Relaxed point defects in NaN3Ti2 (P-3m1)

Each is one defect in a periodic cell, named by the atoms that it adds and removes. Nearby atoms may have rearranged, and its site needn't be the most stable one. Unless it was free, the lattice is the bulk crystal's, which may come from another functional.

One interstitial H atom (HN21Na7Ti14), relaxed in r2SCAN with the lattice free:
43
Lattice="6.0785 5.256 -0.0125 1.5032 -7.8651 0.005 -4.5648 -13.114 -8.0054" pbc="T T T"
Na -1.416 -18.323 -7.99
Na -3.036 -15.796 -7.964
Na -0.006 -15.746 -7.974
Na -1.553 -13.146 -7.969
Na 1.378 -13.07 -8.005
Na -0.008 -10.52 -7.969
Na 1.518 -8.047 -8.008
H 3.004 -14.024 -7.296
N 1.526 -6.147 -6.29
N -1.539 -16.651 -6.22
N -0.003 -14.028 -6.229
N -1.525 -11.403 -6.219
N 1.51 -11.392 -6.226
N -0.009 -8.767 -6.225
N 3.032 -8.765 -6.236
Ti -1.511 -14.874 -5.291
Ti 0.043 -12.252 -5.278
Ti -1.5 -9.649 -5.278
Ti 1.54 -9.62 -5.28
Ti 3.064 -12.186 -5.243
Ti -0.048 -7.056 -5.243
Ti 3.12 -7.031 -5.246
N -0.008 -10.53 -3.962
N 3.032 -10.518 -3.971
N -1.506 -7.896 -3.973
N 1.514 -7.889 -3.973
N 4.543 -7.903 -3.973
N 0.002 -5.281 -3.974
N 3.034 -5.275 -3.976
Ti 3 -8.792 -2.651
Ti 4.51 -6.152 -2.654
Ti 2.996 -3.548 -2.658
Ti 4.517 -0.914 -2.661
Ti -0.034 -8.797 -2.639
Ti 1.48 -6.176 -2.623
Ti -0.041 -3.555 -2.646
N 1.503 -9.659 -1.713
N -0.005 -7.031 -1.687
N 3.024 -7.025 -1.693
N 1.515 -4.407 -1.697
N 4.556 -4.396 -1.714
N 3.038 -1.779 -1.717
N 4.551 0.849 -1.72
